Relaxed structures: Pm-3m HfIr3(110) on F-43m ZnS(110)

1 cell of HfIr3(110) on 1 of ZnS(110), with [001] along [1-10]; the film is strained by −3.3% and −3.3% in the plane and +2.1% along its normal. The learned potential PET-MAD placed the film on the substrate, for up to three pairs of terminations. DFT then relaxed up to 6 Å on each side of the interface, with the rest of the substrate held and the rest of the film rigid, and the same atoms of each slab alone.

The interface (5 Hf, 15 Ir, 10 S and 10 Zn atoms), relaxed in r2SCAN+rVV10:
40
Lattice="3.7975 0 0 0 5.3705 0 0 0 44.8" pbc="T T F"
S 3.796 4.121 6.573
Zn 1.896 3.067 7.138
Zn 0.002 5.366 8.513
S 1.9 1.343 8.615
Zn 1.9 2.696 10.521
S 0.001 4.047 10.472
Zn 0 0 12.392
S 1.899 1.343 12.392
Zn 1.899 2.685 14.29
S 0 4.028 14.29
Zn 0 0 16.189
S 1.899 1.343 16.189
Zn 1.899 2.685 18.088
S 0 4.028 18.088
S 1.899 1.308 19.945
Zn 0 5.36 20.008
Zn 1.899 2.727 21.73
S 0 4.032 21.909
S 1.906 1.584 23.798
Zn 0.001 4.326 24.263
Ir 1.9 0.237 25.572
Ir 1.9 2.933 25.572
Ir 0.001 4.259 26.947
Hf 0.001 1.58 27.085
Ir 1.9 0.226 28.444
Ir 1.9 2.932 28.45
Ir 0.001 1.578 29.852
Hf 0.001 4.263 29.863
Ir 1.9 0.234 31.275
Ir 1.9 2.917 31.279
Hf 0.001 1.575 32.695
Ir 0.001 4.261 32.694
Ir 1.9 0.239 34.106
Ir 1.9 2.911 34.102
Hf 0.001 4.26 35.508
Ir 0.003 1.575 35.568
Ir 1.9 0.227 36.98
Ir 1.901 2.921 36.984
Hf 0.001 1.575 38.294
Ir 0.003 4.258 38.281

The strained slab of Pm-3m HfIr3(110) alone (5 Hf and 15 Ir atoms), relaxed in r2SCAN+rVV10:
20
Lattice="3.7975 0 0 0 5.3705 0 0 0 25.6" pbc="T T F"
Ir 1.898 0.226 6.491
Ir 1.898 2.909 6.49
Hf 3.797 1.568 7.806
Ir 3.797 4.253 7.833
Ir 1.898 0.224 9.222
Ir 1.898 2.912 9.222
Ir 3.797 1.568 10.641
Hf 3.797 4.253 10.664
Ir 1.898 0.226 12.059
Ir 1.898 2.909 12.062
Hf 3.797 1.566 13.479
Ir 3.797 4.252 13.478
Ir 1.898 0.231 14.89
Ir 1.898 2.902 14.886
Hf 3.796 4.252 16.291
Ir 0.001 1.566 16.352
Ir 1.899 0.219 17.763
Ir 1.899 2.913 17.768
Hf 0 1.566 19.078
Ir 0.001 4.25 19.064

The interface (5 Hf, 15 Ir, 10 S and 10 Zn atoms), relaxed in r2SCAN+rVV10:
40
Lattice="3.7975 0 0 0 5.3705 0 0 0 46.08" pbc="T T F"
S 3.796 4.121 7.135
Zn 1.896 3.067 7.7
Zn 0.002 5.366 9.075
S 1.9 1.343 9.177
S 0.001 4.047 11.034
Zn 1.9 2.696 11.083
Zn 0 0 12.954
S 1.899 1.343 12.954
Zn 1.899 2.685 14.853
S 0 4.028 14.853
Zn 0 0 16.751
S 1.899 1.343 16.751
Zn 1.899 2.685 18.65
S 0 4.028 18.65
S 1.9 1.325 20.522
Zn 0.001 5.362 20.569
Zn 1.901 2.725 22.35
S 0.003 4.031 22.476
S 1.903 1.326 24.233
Zn 0.004 5.086 24.586
Ir 1.903 5.343 26.308
Hf 1.903 2.716 26.376
Ir 0.004 1.328 27.707
Ir 0.004 4.051 27.758
Ir 1.903 2.698 29.138
Hf 1.903 0.011 29.201
Ir 0.004 1.362 30.589
Ir 0.004 4.04 30.582
Ir 1.903 0.018 32.006
Hf 1.903 2.703 32.007
Ir 0.004 1.36 33.426
Ir 0.004 4.048 33.423
Hf 1.901 0.018 34.828
Ir 1.905 2.704 34.826
Ir 0.004 1.361 36.243
Ir 0.005 4.047 36.245
Hf 1.902 2.705 37.636
Ir 1.906 0.02 37.713
Ir 0.007 1.356 38.963
Ir 0.004 4.053 38.96

The strained slab of Pm-3m HfIr3(110) alone (5 Hf and 15 Ir atoms), relaxed in r2SCAN+rVV10:
20
Lattice="3.7975 0 0 0 5.3705 0 0 0 25.6" pbc="T T F"
Hf 1.903 2.71 6.511
Ir 1.903 0.025 6.552
Ir 0.004 1.355 7.814
Ir 0.004 4.066 7.814
Ir 1.903 2.71 9.226
Hf 1.903 0.025 9.323
Ir 0.004 1.371 10.709
Ir 0.004 4.049 10.71
Ir 1.903 0.025 12.123
Hf 1.903 2.71 12.123
Ir 0.004 1.367 13.543
Ir 0.004 4.054 13.539
Hf 1.901 0.025 14.945
Ir 1.905 2.711 14.942
Ir 0.004 1.367 16.359
Ir 0.005 4.053 16.361
Ir 1.906 0.027 17.829
Hf 1.902 2.711 17.753
Ir 0.007 1.363 19.079
Ir 0.004 4.059 19.076
